Relaxed structures: FrRuF6

One point defect at a time was put into FrRuF6: F vacancy; F interstitial; Cu interstitial. The perfect cell has 24 atoms. Its lattice was held, and the atoms relaxed.

FrRuF6 (R-3m), spin-polarized, relaxed in PBEsol:
{"group": "R-3m", "cell": {"a": 8.145, "c": 8.111}, "sites": [["F", "18h", 0.1074, 0.2148, 0.635], ["Fr", "3a", 0, 0, 0], ["Ru", "3b", 0, 0, 0.5]]}

FrRuF6 (R-3m), spin-polarized, relaxed in r2SCAN:
{"group": "R-3m", "cell": {"a": 8.117, "c": 8.145}, "sites": [["F", "18h", 0.1077, 0.2155, 0.6341], ["Fr", "3a", 0, 0, 0], ["Ru", "3b", 0, 0, 0.5]]}

FrRuF6 (R-3m), spin-polarized, relaxed in r2SCAN+D3(BJ)-ATM:
{"group": "R-3m", "cell": {"a": 8.066, "c": 8.091}, "sites": [["F", "18h", 0.1083, 0.2166, 0.6353], ["Fr", "3a", 0, 0, 0], ["Ru", "3b", 0, 0, 0.5]]}

A neutral F vacancy in FrRuF6 (R-3m), 24-atom cell, spin-polarized, relaxed in HSE06:
23
Lattice="0 0 -8.3459 4.1289 -7.1515 0 -4.1289 -7.1515 0" pbc="T T T"
Fr 4.052 -7.107 -8.222
F -0.061 -11.002 -8.009
F -1.365 -8.747 -8.045
F 1.24 -8.749 -8.009
Ru -0.079 -9.49 -6.933
F -1.39 -10.234 -5.854
F -0.09 -7.982 -5.854
F 1.214 -10.236 -5.832
Fr -0.095 -4.713 -5.661
F -2.915 -6.292 -5.325
F -0.138 -1.481 -5.325
F 2.68 -6.315 -5.062
Ru 4.088 -7.128 -4.188
F 0.258 -12.9 -2.934
F 3.043 -8.077 -2.934
Fr 0.263 -9.687 -2.746
F -1.201 -4.074 -2.637
F 0.079 -6.332 -2.524
F 1.394 -4.054 -2.524
Ru 0.055 -4.799 -1.477
F -1.294 -5.522 -0.43
F 0.007 -3.27 -0.43
F 1.312 -5.525 -0.323

A neutral F vacancy in FrRuF6 (R-3m), 24-atom cell, spin-polarized, relaxed in PBEsol:
23
Lattice="0 0 -8.1112 4.0726 -7.0539 0 -4.0726 -7.0539 0" pbc="T T T"
Fr 3.997 -7.01 -7.99
F -0.056 -10.89 -7.798
F -1.373 -8.612 -7.828
F 1.258 -8.614 -7.798
Ru -0.073 -9.363 -6.71
F -1.393 -10.115 -5.615
F 1.236 -10.119 -5.6
F -0.082 -7.844 -5.615
Fr -0.088 -4.652 -5.535
F -2.842 -6.212 -5.195
F -0.114 -1.487 -5.195
F 2.629 -6.22 -4.933
Ru 4.037 -7.034 -4.063
F 0.256 -12.712 -2.806
F 2.992 -7.974 -2.806
Fr 0.212 -9.527 -2.637
F -1.228 -3.994 -2.63
F 0.067 -6.274 -2.538
F 1.394 -3.975 -2.538
Ru 0.049 -4.731 -1.47
F -1.306 -5.466 -0.406
F 0.008 -3.19 -0.406
F 1.326 -5.468 -0.317

A neutral F vacancy in FrRuF6 (R-3m), 24-atom cell, spin-polarized, relaxed in r2SCAN:
23
Lattice="0 0 -8.1452 4.0584 -7.0294 0 -4.0584 -7.0294 0" pbc="T T T"
Fr 4.003 -6.997 -8.001
F -0.049 -10.86 -7.851
F -1.358 -8.589 -7.88
F 1.264 -8.587 -7.851
Ru -0.058 -9.339 -6.764
F -1.376 -10.087 -5.67
F 1.249 -10.093 -5.663
F -0.069 -7.824 -5.67
Fr -0.069 -4.646 -5.537
F -2.824 -6.163 -5.181
F -0.133 -1.502 -5.181
F 2.642 -6.212 -5.019
Ru 4.024 -7.01 -4.051
F 0.258 -12.653 -2.79
F 2.97 -7.955 -2.79
Fr 0.181 -9.477 -2.689
F -1.242 -3.969 -2.611
F 0.051 -6.244 -2.529
F 1.375 -3.951 -2.529
Ru 0.033 -4.706 -1.463
F -1.314 -5.444 -0.4
F -0.001 -3.169 -0.4
F 1.312 -5.444 -0.319

A neutral F vacancy in FrRuF6 (R-3m), 24-atom cell, spin-polarized, relaxed in r2SCAN+D3(BJ)-ATM:
23
Lattice="0 0 -8.0911 4.0332 -6.9856 0 -4.0332 -6.9856 0" pbc="T T T"
F -0.051 -10.798 -7.87
F -1.36 -8.529 -7.897
F 1.26 -8.528 -7.87
Fr 3.979 -6.954 -7.916
Ru -0.06 -9.28 -6.782
F -1.375 -10.029 -5.686
F 1.249 -10.035 -5.684
F -0.068 -7.766 -5.686
Fr -0.062 -4.622 -5.468
F -2.786 -6.127 -5.115
F -0.12 -1.509 -5.115
F 2.628 -6.174 -4.961
Ru 4.008 -6.971 -3.987
F 0.26 -12.567 -2.733
Fr 0.167 -9.41 -2.735
F 2.947 -7.913 -2.733
F -1.239 -3.942 -2.58
F 0.053 -6.216 -2.481
F 1.377 -3.923 -2.481
Ru 0.029 -4.674 -1.419
F -1.322 -5.408 -0.361
F -0.011 -3.137 -0.361
F 1.298 -5.407 -0.263

A neutral F interstitial in FrRuF6 (R-3m), 24-atom cell, spin-polarized, relaxed in HSE06:
25
Lattice="0 0 -8.3459 4.1289 -7.1515 0 -4.1289 -7.1515 0" pbc="T T T"
F -1.306 -5.714 -8.296
F 1.306 -5.714 -8.296
F -1.305 -8.83 -8.083
F 1.305 -8.83 -8.083
F 0 -11.073 -8.01
Ru 0 -9.536 -6.968
F -1.303 -10.245 -5.855
F 1.303 -10.245 -5.855
F 0 -8.001 -5.925
F -2.822 -6.201 -5.647
F 2.822 -6.201 -5.647
F 0 -1.293 -5.511
Fr 0 -4.686 -5.362
Ru 0 -14.025 -4.527
F 0 -12.465 -3.526
F -2.81 -7.535 -3.394
F 2.81 -7.535 -3.394
Fr 0 -9.55 -2.804
F 0 -2.399 -2.835
F -1.318 -4.409 -2.224
F 1.318 -4.409 -2.224
F 0 -6.632 -2.057
Ru 0 -5.057 -1.082
Fr 0 -0.051 -0.252
F 0 -3.47 -0.122

A neutral F interstitial in FrRuF6 (R-3m), 24-atom cell, spin-polarized, relaxed in PBEsol:
25
Lattice="0 0 -8.1112 4.0726 -7.0539 0 -4.0726 -7.0539 0" pbc="T T T"
F 0 -3.426 -8.096
F -1.311 -8.741 -7.935
F 1.311 -8.741 -7.935
F -1.306 -5.684 -7.914
F 1.306 -5.684 -7.914
F 0 -10.99 -7.774
Ru 0 -9.412 -6.79
F 0 -7.835 -5.804
F -1.311 -10.082 -5.643
F 1.311 -10.082 -5.643
F -2.766 -6.064 -5.625
F 2.766 -6.064 -5.625
F 0 -1.272 -5.47
Fr 0 -4.428 -5.019
Ru 0 -13.792 -4.494
F 0 -12.205 -3.514
F -2.725 -7.356 -3.368
F 2.725 -7.356 -3.368
Fr 0 -9.401 -2.743
F 0 -2.361 -2.723
F -1.347 -4.42 -2.077
F 1.347 -4.42 -2.077
F 0 -6.625 -1.9
Ru 0 -5.024 -0.943
Fr 0 -0.261 -0.43

A neutral F interstitial in FrRuF6 (R-3m), 24-atom cell, spin-polarized, relaxed in r2SCAN:
25
Lattice="0 0 -8.1452 4.0584 -7.0294 0 -4.0584 -7.0294 0" pbc="T T T"
F -1.313 -5.577 -7.992
F 1.313 -5.577 -7.992
F 0 -10.922 -7.864
F -1.313 -8.66 -7.943
F 1.313 -8.66 -7.943
Ru 0 -9.373 -6.818
F 0 -7.823 -5.774
F -1.314 -10.086 -5.694
F 1.314 -10.086 -5.694
F -2.746 -6.137 -5.606
F 2.746 -6.137 -5.606
F 0 -1.371 -5.449
Fr 0 -4.617 -5.153
Ru 0 -13.839 -4.475
F 0 -12.26 -3.481
F -2.715 -7.454 -3.33
F 2.715 -7.454 -3.33
Fr 0 -9.377 -2.747
F 0 -2.35 -2.728
F -1.343 -4.285 -2.138
F 1.343 -4.285 -2.138
F 0 -6.508 -1.96
Ru 0 -4.917 -0.986
Fr 0 -0.059 -0.318
F 0 -3.317 -0.028

A neutral F interstitial in FrRuF6 (R-3m), 24-atom cell, spin-polarized, relaxed in r2SCAN+D3(BJ)-ATM:
25
Lattice="0 0 -8.0911 4.0332 -6.9856 0 -4.0332 -6.9856 0" pbc="T T T"
F -1.313 -8.599 -7.891
F 1.313 -8.599 -7.891
F -1.312 -5.533 -7.917
F 1.312 -5.533 -7.917
F 0 -10.86 -7.82
Ru 0 -9.315 -6.769
F 0 -7.77 -5.719
F -1.313 -10.032 -5.647
F 1.313 -10.032 -5.647
F -2.722 -6.112 -5.599
F 2.722 -6.112 -5.599
F 0 -1.387 -5.428
Fr 0 -4.604 -5.095
Ru 0 -13.762 -4.463
F 0 -12.178 -3.479
F -2.686 -7.409 -3.316
F 2.686 -7.409 -3.316
Fr 0 -9.316 -2.723
F 0 -2.334 -2.713
F -1.347 -4.249 -2.117
F 1.347 -4.249 -2.117
F 0 -6.467 -1.939
Ru 0 -4.876 -0.965
Fr 0 -0.052 -0.34
F 0 -3.275 -0.009

A neutral Cu interstitial in FrRuF6 (R-3m), 24-atom cell, spin-polarized, relaxed in HSE06:
25
Lattice="0 0 -8.3459 4.1289 -7.1515 0 -4.1289 -7.1515 0" pbc="T T T"
Fr 0 -14.176 -8.194
F 0 -11.037 -7.998
F -1.306 -8.785 -7.947
F 1.306 -8.785 -7.947
Ru 0 -9.556 -6.878
Fr 0 -4.937 -5.911
F -1.305 -10.328 -5.81
F 1.305 -10.328 -5.81
F 0 -8.078 -5.755
F -2.824 -6.27 -5.244
F 2.824 -6.27 -5.244
F 0 -1.57 -5.134
Ru 0 -14.176 -4.165
F -2.892 -8.054 -2.972
F 2.892 -8.054 -2.972
Cu 0 -2.393 -2.962
F 0 -12.721 -2.946
Fr 0 -9.557 -2.701
F 0 -6.259 -2.739
F -1.261 -3.8 -2.726
F 1.261 -3.8 -2.726
Ru 0 -4.864 -1.528
F 0 -3.292 -0.49
F -1.298 -5.659 -0.416
F 1.298 -5.659 -0.416

A neutral Cu interstitial in FrRuF6 (R-3m), 24-atom cell, spin-polarized, relaxed in PBEsol:
25
Lattice="0 0 -8.1112 4.0726 -7.0539 0 -4.0726 -7.0539 0" pbc="T T T"
Fr 0 -14.034 -8.001
F 0 -10.942 -7.803
F -1.317 -8.669 -7.794
F 1.317 -8.669 -7.794
Ru 0 -9.427 -6.698
Fr 0 -4.864 -5.672
F -1.321 -10.177 -5.601
F 1.321 -10.177 -5.601
F 0 -7.911 -5.593
F -2.744 -6.194 -5.137
F 2.744 -6.194 -5.137
F 0 -1.521 -4.994
Ru 0 -13.953 -4.024
Cu 0 -2.414 -3.044
F 0 -12.434 -2.929
F -2.794 -7.811 -2.873
F 2.794 -7.811 -2.873
Fr 0 -9.392 -2.638
F 0 -6.269 -2.592
F -1.285 -3.904 -2.643
F 1.285 -3.904 -2.643
Ru 0 -4.803 -1.445
F 0 -3.229 -0.409
F -1.315 -5.566 -0.333
F 1.315 -5.566 -0.333

A neutral Cu interstitial in FrRuF6 (R-3m), 24-atom cell, spin-polarized, relaxed in r2SCAN:
25
Lattice="0 0 -8.1452 4.0584 -7.0294 0 -4.0584 -7.0294 0" pbc="T T T"
Fr 0 -13.999 -8.07
F 0 -10.926 -7.57
F -1.319 -8.66 -7.639
F 1.319 -8.66 -7.639
Ru 0 -9.376 -6.519
Fr 0 -4.763 -5.85
F 0 -7.832 -5.473
F -1.317 -10.091 -5.403
F 1.317 -10.091 -5.403
F -2.749 -6.062 -5.176
F 2.749 -6.062 -5.176
F 0 -1.454 -5.164
Ru 0 -13.873 -4.112
Cu 0 -2.395 -3.052
F -2.814 -7.87 -2.975
F 2.814 -7.87 -2.975
F 0 -12.45 -2.861
F 0 -6.247 -2.837
F -1.281 -3.814 -2.789
F 1.281 -3.814 -2.789
Fr 0 -9.386 -2.446
Ru 0 -4.853 -1.605
F -1.306 -5.676 -0.495
F 1.306 -5.676 -0.495
F 0 -3.288 -0.533

A neutral Cu interstitial in FrRuF6 (R-3m), 24-atom cell, spin-polarized, relaxed in r2SCAN+D3(BJ)-ATM:
25
Lattice="0 0 -8.0911 4.0332 -6.9856 0 -4.0332 -6.9856 0" pbc="T T T"
Fr 0 -13.928 -8.032
F 0 -10.878 -7.461
F -1.32 -8.612 -7.55
F 1.32 -8.612 -7.55
Ru 0 -9.318 -6.425
Fr 0 -4.717 -5.842
F 0 -7.763 -5.398
F -1.318 -10.018 -5.304
F 1.318 -10.018 -5.304
F -2.723 -6.001 -5.158
F 2.723 -6.001 -5.158
F 0 -1.436 -5.159
Ru 0 -13.772 -4.098
Cu 0 -2.385 -3.065
F -2.788 -7.818 -2.969
F 2.788 -7.818 -2.969
F 0 -6.233 -2.855
F 0 -12.358 -2.838
F -1.282 -3.805 -2.81
F 1.282 -3.805 -2.81
Fr 0 -9.322 -2.371
Ru 0 -4.839 -1.628
F 0 -3.268 -0.563
F -1.307 -5.656 -0.515
F 1.307 -5.656 -0.515
